Relaxed point defects in HfSrN2 (P63/mmc)

Each is one defect in a periodic cell, named by the atoms that it adds and removes. Nearby atoms may have rearranged, and its site needn't be the most stable one. Unless it was free, the lattice is the bulk crystal's, which may come from another functional.

One N vacancy (Hf18N35Sr18), relaxed in r2SCAN:
71
Lattice="-9.9801 0 0 4.99 -8.643 0 0 0 11.8255" pbc="T T T"
Hf 0 -5.779 0.018
Hf -8.302 -2.873 0.018
Hf -4.99 -2.881 0.004
Hf -1.678 -2.873 0.018
Hf -6.653 0 0.004
Hf -3.327 0 0.004
N -1.657 -6.712 1.166
N 1.657 -6.712 1.166
N -6.665 -3.841 1.166
N -3.315 -3.841 1.166
N 0 -3.841 1.161
N -8.323 -0.971 1.166
N -4.99 -0.96 1.178
N -1.657 -0.971 1.166
Sr -3.295 -7.701 3
Sr 0 -7.681 2.964
Sr 3.295 -7.701 3
Sr -4.99 -4.766 3
Sr -1.666 -4.803 2.959
Sr 1.666 -4.803 2.959
Sr -6.655 -1.921 2.964
Sr -3.325 -1.921 2.964
Sr 0 -1.918 2.959
N -4.99 -6.722 4.72
N -1.663 -6.721 4.739
N 1.663 -6.721 4.739
N -6.655 -3.842 4.739
N -3.325 -3.842 4.739
N 0 -3.841 4.74
N -8.318 -0.962 4.739
N -4.99 -0.96 4.74
N -1.662 -0.962 4.739
Hf -3.325 -5.761 5.919
Hf 0 -5.761 5.906
Hf 3.325 -5.761 5.919
Hf -4.99 -2.875 5.914
Hf -1.663 -2.881 5.906
Hf 1.663 -2.881 5.906
Hf -6.648 -0.003 5.914
Hf -3.332 -0.003 5.914
Hf 0 -0.002 5.919
N -3.327 -7.683 7.091
N 0 -7.684 7.085
N 3.327 -7.683 7.091
N -4.99 -4.802 7.091
N -1.664 -4.802 7.095
N 1.664 -4.802 7.095
N -6.652 -1.92 7.085
N -3.328 -1.92 7.085
N 0 -1.919 7.095
Sr -1.659 -6.734 8.844
Sr 1.659 -6.734 8.844
Sr -6.646 -3.832 8.844
Sr -3.334 -3.832 8.844
Sr -8.305 -0.959 8.844
Sr -1.675 -0.959 8.844
Sr -4.99 -6.722 8.887
Sr 0 -3.841 8.851
Sr -4.99 -0.96 8.877
N -1.681 -4.812 10.648
N 1.681 -4.812 10.648
N 0 -1.901 10.648
N -3.353 -7.667 10.695
N 0 -7.684 10.651
N 3.353 -7.667 10.695
N -4.99 -4.832 10.695
N -6.652 -1.92 10.651
N -3.328 -1.92 10.651
Hf -3.233 -5.708 11.757
Hf 3.233 -5.708 11.757
Hf 0 -0.108 11.757
